Relaxed structures from a DFT study of CH3C(O)2CHC(CH)O adsorbed on Mo(110)

They can include metastable forms and reference structures, such as a clean host or a free molecule. Learned potentials proposed many of the starting structures, and made any amorphous part.

A slab (C5H5Mo64O3), relaxed in rev-vdW-DF2 with the first 32 atoms held:
77
Lattice="10.9074 0 0 -3.6358 10.2836 0 0 0 25" pbc="T T F"
Mo 0 0 6
Mo 2.727 0 6
Mo 5.454 0 6
Mo 8.181 0 6
Mo -0.909 2.571 6
Mo 1.818 2.571 6
Mo 4.545 2.571 6
Mo 7.272 2.571 6
Mo -1.818 5.142 6
Mo 0.909 5.142 6
Mo 3.636 5.142 6
Mo 6.363 5.142 6
Mo -2.727 7.713 6
Mo 0 7.713 6
Mo 2.727 7.713 6
Mo 5.454 7.713 6
Mo 0.909 1.285 8.226
Mo 3.636 1.285 8.226
Mo 6.363 1.285 8.226
Mo 9.089 1.285 8.226
Mo 0 3.856 8.226
Mo 2.727 3.856 8.226
Mo 5.454 3.856 8.226
Mo 8.181 3.856 8.226
Mo -0.909 6.427 8.226
Mo 1.818 6.427 8.226
Mo 4.545 6.427 8.226
Mo 7.272 6.427 8.226
Mo -1.818 8.998 8.226
Mo 0.909 8.998 8.226
Mo 3.636 8.998 8.226
Mo 6.363 8.998 8.226
Mo 0.942 5.149 10.439
Mo -1.783 5.152 10.446
Mo 5.454 7.715 10.448
Mo 1.808 10.267 10.446
Mo 4.523 10.263 10.399
Mo 2.712 0.024 10.483
Mo 10.888 0.016 10.474
Mo -0.903 2.582 10.511
Mo 1.814 2.578 10.464
Mo 4.554 2.564 10.48
Mo 7.262 2.584 10.515
Mo 3.661 5.129 10.464
Mo 6.373 5.141 10.464
Mo -2.727 7.726 10.452
Mo 0.005 7.721 10.46
Mo 2.729 7.703 10.454
Mo 6.367 1.16 12.623
Mo 8.991 1.184 12.644
Mo 3.588 1.308 12.607
Mo 2.717 3.857 12.601
Mo 1.811 6.404 12.594
Mo 4.57 6.395 12.597
Mo -0.875 6.479 12.558
Mo 7.288 6.491 12.565
Mo -1.817 9.013 12.6
Mo 0.904 8.979 12.586
Mo 3.589 8.956 12.566
Mo 6.345 8.989 12.589
Mo 0.911 1.294 12.747
Mo 0.047 3.863 12.663
Mo 8.274 4.023 12.672
Mo 5.46 3.932 12.768
O 5.615 2.22 14.247
O 9.594 3.539 14.287
O 6.936 4.022 14.309
C 10.428 1.274 14.4
C 9.358 2.215 14.606
C 7.968 1.808 14.73
C 6.782 2.76 14.957
H 10.458 0.414 15.09
H 7.835 0.862 15.268
C 6.439 2.963 16.416
H 5.556 3.613 16.494
H 6.221 1.997 16.891
H 7.288 3.436 16.928

A slab (C5H5Mo64O3), relaxed in rev-vdW-DF2 with the first 32 atoms held:
77
Lattice="10.9074 0 0 -3.6358 10.2836 0 0 0 25" pbc="T T F"
Mo 0 0 6
Mo 2.727 0 6
Mo 5.454 0 6
Mo 8.181 0 6
Mo -0.909 2.571 6
Mo 1.818 2.571 6
Mo 4.545 2.571 6
Mo 7.272 2.571 6
Mo -1.818 5.142 6
Mo 0.909 5.142 6
Mo 3.636 5.142 6
Mo 6.363 5.142 6
Mo -2.727 7.713 6
Mo 0 7.713 6
Mo 2.727 7.713 6
Mo 5.454 7.713 6
Mo 0.909 1.285 8.226
Mo 3.636 1.285 8.226
Mo 6.363 1.285 8.226
Mo 9.089 1.285 8.226
Mo 0 3.856 8.226
Mo 2.727 3.856 8.226
Mo 5.454 3.856 8.226
Mo 8.181 3.856 8.226
Mo -0.909 6.427 8.226
Mo 1.818 6.427 8.226
Mo 4.545 6.427 8.226
Mo 7.272 6.427 8.226
Mo -1.818 8.998 8.226
Mo 0.909 8.998 8.226
Mo 3.636 8.998 8.226
Mo 6.363 8.998 8.226
Mo 2.717 0.006 10.426
Mo 4.536 2.574 10.424
Mo 6.367 5.138 10.44
Mo 8.177 7.712 10.448
Mo 8.211 0.018 10.465
Mo 10.897 0.004 10.485
Mo -0.9 2.582 10.454
Mo 1.811 2.575 10.466
Mo 7.288 2.563 10.475
Mo -1.813 5.139 10.466
Mo 0.905 5.129 10.458
Mo 3.626 5.148 10.49
Mo 0.008 7.692 10.473
Mo 2.722 7.689 10.481
Mo 5.455 7.711 10.476
Mo 1.845 10.275 10.476
Mo 0.915 1.307 12.562
Mo 3.651 1.275 12.616
Mo 6.225 1.372 12.612
Mo 2.72 3.819 12.564
Mo 5.48 3.824 12.614
Mo 8.215 3.827 12.591
Mo -0.002 3.874 12.615
Mo -0.878 6.42 12.6
Mo 7.236 6.449 12.6
Mo -1.81 8.99 12.607
Mo 0.801 9.068 12.59
Mo 9.081 1.271 12.721
Mo 4.623 6.296 12.653
Mo 3.696 8.929 12.657
Mo 6.501 8.991 12.694
Mo 1.812 6.481 12.764
O 7.503 0.374 14.001
C 2.088 8.283 14.124
O 3.454 6.413 14.413
O 6.046 10.268 14.419
C 3.335 7.782 14.608
H 1.575 9.097 14.706
C 4.536 8.509 14.835
C 4.762 10.007 14.976
H 5.402 7.913 15.144
C 8.234 0.35 16.337
H 8.447 1.427 16.278
H 7.209 0.199 16.703
H 5.303 10.166 17.038

A slab (C5H5Mo64O3), relaxed in rev-vdW-DF2 with the first 32 atoms held:
77
Lattice="10.9074 0 0 -3.6358 10.2836 0 0 0 25" pbc="T T F"
Mo 0 0 6
Mo 2.727 0 6
Mo 5.454 0 6
Mo 8.181 0 6
Mo -0.909 2.571 6
Mo 1.818 2.571 6
Mo 4.545 2.571 6
Mo 7.272 2.571 6
Mo -1.818 5.142 6
Mo 0.909 5.142 6
Mo 3.636 5.142 6
Mo 6.363 5.142 6
Mo -2.727 7.713 6
Mo 0 7.713 6
Mo 2.727 7.713 6
Mo 5.454 7.713 6
Mo 0.909 1.285 8.226
Mo 3.636 1.285 8.226
Mo 6.363 1.285 8.226
Mo 9.089 1.285 8.226
Mo 0 3.856 8.226
Mo 2.727 3.856 8.226
Mo 5.454 3.856 8.226
Mo 8.181 3.856 8.226
Mo -0.909 6.427 8.226
Mo 1.818 6.427 8.226
Mo 4.545 6.427 8.226
Mo 7.272 6.427 8.226
Mo -1.818 8.998 8.226
Mo 0.909 8.998 8.226
Mo 3.636 8.998 8.226
Mo 6.363 8.998 8.226
Mo -0.899 2.587 10.446
Mo 7.293 2.591 10.399
Mo 6.362 5.14 10.448
Mo -0.033 7.705 10.439
Mo 2.692 7.703 10.446
Mo 10.898 0.007 10.48
Mo 1.833 2.547 10.483
Mo 4.565 2.555 10.474
Mo 0.904 5.133 10.46
Mo 3.635 5.129 10.452
Mo -1.82 5.152 10.454
Mo 5.443 7.714 10.465
Mo 8.156 7.725 10.465
Mo -0.905 10.277 10.464
Mo 1.812 10.272 10.511
Mo 4.554 10.271 10.515
Mo 0.956 1.264 12.607
Mo 6.461 1.388 12.643
Mo 9.085 1.411 12.622
Mo 2.727 3.841 12.6
Mo 0.006 3.876 12.586
Mo 5.471 3.865 12.59
Mo 8.227 3.899 12.566
Mo 1.784 6.377 12.558
Mo 4.528 6.364 12.565
Mo -0.902 6.451 12.594
Mo 7.247 6.459 12.597
Mo -1.808 8.998 12.601
Mo 3.633 1.278 12.747
Mo 3.544 8.831 12.673
Mo 0.862 8.991 12.663
Mo 6.357 8.924 12.769
O 9.838 0.353 14.246
O 4.88 8.834 14.311
O 2.223 9.316 14.287
C 5.025 1.298 14.4
C 6.095 0.357 14.605
C 7.483 0.765 14.731
C 5.035 10.097 14.957
H 4.995 2.157 15.09
H 7.616 1.711 15.269
C 5.38 9.898 16.416
H 6.26 9.245 16.494
H 9.24 0.581 16.887
H 4.531 9.431 16.934

A slab (C5H5Mo64O3), relaxed in rev-vdW-DF2 with the first 32 atoms held:
77
Lattice="10.9074 0 0 -3.6358 10.2836 0 0 0 25" pbc="T T F"
Mo 0 0 6
Mo 2.727 0 6
Mo 5.454 0 6
Mo 8.181 0 6
Mo -0.909 2.571 6
Mo 1.818 2.571 6
Mo 4.545 2.571 6
Mo 7.272 2.571 6
Mo -1.818 5.142 6
Mo 0.909 5.142 6
Mo 3.636 5.142 6
Mo 6.363 5.142 6
Mo -2.727 7.713 6
Mo 0 7.713 6
Mo 2.727 7.713 6
Mo 5.454 7.713 6
Mo 0.909 1.285 8.226
Mo 3.636 1.285 8.226
Mo 6.363 1.285 8.226
Mo 9.089 1.285 8.226
Mo 0 3.856 8.226
Mo 2.727 3.856 8.226
Mo 5.454 3.856 8.226
Mo 8.181 3.856 8.226
Mo -0.909 6.427 8.226
Mo 1.818 6.427 8.226
Mo 4.545 6.427 8.226
Mo 7.272 6.427 8.226
Mo -1.818 8.998 8.226
Mo 0.909 8.998 8.226
Mo 3.636 8.998 8.226
Mo 6.363 8.998 8.226
Mo 5.453 0.002 10.447
Mo 1.83 2.618 10.446
Mo 0.935 5.159 10.445
Mo -0.013 7.724 10.445
Mo 5.444 7.689 10.448
Mo -0.908 10.277 10.437
Mo 4.54 2.582 10.473
Mo 7.294 2.558 10.476
Mo 9.993 2.566 10.467
Mo -1.807 5.13 10.462
Mo 3.651 5.143 10.469
Mo 6.373 5.134 10.473
Mo 2.724 7.709 10.471
Mo 8.159 7.728 10.484
Mo 4.547 10.24 10.456
Mo 7.24 10.26 10.493
Mo 1.015 1.3 12.486
Mo 3.664 1.256 12.596
Mo 6.391 1.281 12.594
Mo 5.425 3.85 12.611
Mo 8.239 3.838 12.646
Mo 1.823 6.441 12.562
Mo 4.551 6.408 12.6
Mo 7.27 6.382 12.578
Mo -0.92 6.464 12.585
Mo 0.856 9.034 12.6
Mo 3.62 8.982 12.568
Mo 2.744 3.822 12.698
Mo 0.026 3.987 12.68
Mo -1.788 8.955 12.695
Mo 9 1.256 12.758
Mo 6.335 8.945 12.765
C 9.659 2.839 14.127
O -3.116 9.082 14.344
O 9.541 0.001 14.356
C 0.186 2.493 14.416
O 1.036 3.604 14.471
C 0.741 1.204 14.717
H 9.118 3.235 15.013
C 7.189 10.245 14.997
H 1.686 1.24 15.269
C 7.009 9.935 16.468
H 6.427 9.01 16.582
H -2.918 9.807 16.947
H 10.112 0.48 16.955

A slab (C5H5Mo64O3), relaxed in rev-vdW-DF2 with the first 32 atoms held:
77
Lattice="10.9074 0 0 -3.6358 10.2836 0 0 0 25" pbc="T T F"
Mo 0 0 6
Mo 2.727 0 6
Mo 5.454 0 6
Mo 8.181 0 6
Mo -0.909 2.571 6
Mo 1.818 2.571 6
Mo 4.545 2.571 6
Mo 7.272 2.571 6
Mo -1.818 5.142 6
Mo 0.909 5.142 6
Mo 3.636 5.142 6
Mo 6.363 5.142 6
Mo -2.727 7.713 6
Mo 0 7.713 6
Mo 2.727 7.713 6
Mo 5.454 7.713 6
Mo 0.909 1.285 8.226
Mo 3.636 1.285 8.226
Mo 6.363 1.285 8.226
Mo 9.089 1.285 8.226
Mo 0 3.856 8.226
Mo 2.727 3.856 8.226
Mo 5.454 3.856 8.226
Mo 8.181 3.856 8.226
Mo -0.909 6.427 8.226
Mo 1.818 6.427 8.226
Mo 4.545 6.427 8.226
Mo 7.272 6.427 8.226
Mo -1.818 8.998 8.226
Mo 0.909 8.998 8.226
Mo 3.636 8.998 8.226
Mo 6.363 8.998 8.226
Mo 5.476 0 10.428
Mo 8.184 0.016 10.441
Mo 10.9 0.003 10.445
Mo 1.819 2.562 10.445
Mo 4.55 2.567 10.439
Mo 6.363 5.152 10.442
Mo 7.273 2.579 10.455
Mo 9.99 2.568 10.462
Mo 0.88 5.131 10.451
Mo 9.08 5.135 10.452
Mo 3.628 5.151 10.456
Mo -2.721 7.705 10.471
Mo 0.017 7.683 10.535
Mo 2.719 7.72 10.527
Mo 5.429 7.725 10.485
Mo -0.885 10.267 10.464
Mo 0.914 1.288 12.604
Mo 3.65 1.263 12.586
Mo 6.365 1.302 12.571
Mo 9.113 1.312 12.566
Mo -0.031 3.823 12.557
Mo 2.716 3.799 12.565
Mo 5.439 3.873 12.575
Mo 8.178 3.894 12.595
Mo 4.563 6.35 12.643
Mo 7.271 6.432 12.595
Mo -1.923 9.046 12.605
Mo 6.377 8.985 12.618
Mo 1.848 6.206 12.742
Mo 3.663 9.153 12.697
Mo -0.939 6.463 12.759
Mo 0.915 9.067 12.755
O 3.26 6.67 14.229
C -0.677 8.291 14.18
O 0.572 6.324 14.396
C 0.552 7.683 14.619
O 4.031 8.822 14.638
C 1.721 8.431 14.907
H -1.229 8.957 14.882
C 3.119 7.857 15.091
H 1.571 9.396 15.403
H 4.475 7.039 16.537
C 3.444 7.417 16.507
H 2.754 6.621 16.82
H 3.354 8.271 17.191
